RbLaOSe (Pmm2)

RbLaOSe was modelled from KLaOSe (Pmm2; itself a randomly generated crystal) by replacing K by Rb.

VASP relaxed the cell in PBEsol, with PBE PAW potentials (O, Se, Rb_sv, La), a 520 eV cutoff, Gaussian smearing of 0.02 eV. That geometry also served for the hybrid HSE06@PBE (GPAW) and r2SCAN (our DFT code). A copy was also relaxed with the machine-learned potential MACE-MPA-0.

Computing times, on virtual CPUs of a shared Intel Xeon (Granite Rapids) server
Method | k-points | One run
PBEsol (VASP) | 7×5×6 | not given
r2SCAN (our DFT code) | 7×5×6 | 2.3 min on 1 CPU
HSE06@PBE (GPAW) | 4×3×3 | not given
MACE-MPA-0 | n/a | under 1 s on 1 CPU
One run is the wall time to compute the 4-atom cell from scratch, at fixed geometry with those k-points, plus any analysis of its bands, orbitals and charges, which differs between methods.

data_RbLaOSe
_symmetry_space_group_name_H-M 'Pmm2'
_symmetry_Int_Tables_number 25
_cell_length_a 4.047
_cell_length_b 5.496
_cell_length_c 5.61
_cell_angle_alpha 90
_cell_angle_beta 90
_cell_angle_gamma 90
loop_
_atom_site_label
_atom_site_fract_x
_atom_site_fract_y
_atom_site_fract_z
O1 0.5 0 0.7998
Rb1 0.5 0.5 0.6147
Se1 0 0.5 0.1458
La1 0 0 0.9695

La has 2 O at 2.24 and 2 Se at 2.92 Å.

Property | Method and value
Band gap (eV) | PBEsol gives 1.10, HSE06@PBE gives 2.14, r2SCAN gives 1.51
Formation energy (eV/atom) | PBEsol gives −1.991, MACE-MPA-0 gives −2.081
Volume per atom (Å³) | PBEsol gives 31.20, MACE-MPA-0 gives 33.03
Bulk modulus (GPa) | MACE-MPA-0 gives 30
Harmonic-mean electron mass (m_e) | PBEsol gives 0.445, r2SCAN gives 0.518
Harmonic-mean hole mass (m_e) | PBEsol gives 0.60, r2SCAN gives 0.66
Shear modulus (GPa) | MACE-MPA-0 gives 12
Highest TO phonon at Γ (cm⁻¹) | PBEsol gives 347, MACE-MPA-0 gives 311

In PBEsol the gap is direct; the valence edge is mainly Se p.

At 0 K, PBEsol finds no imaginary vibration at the zone centre.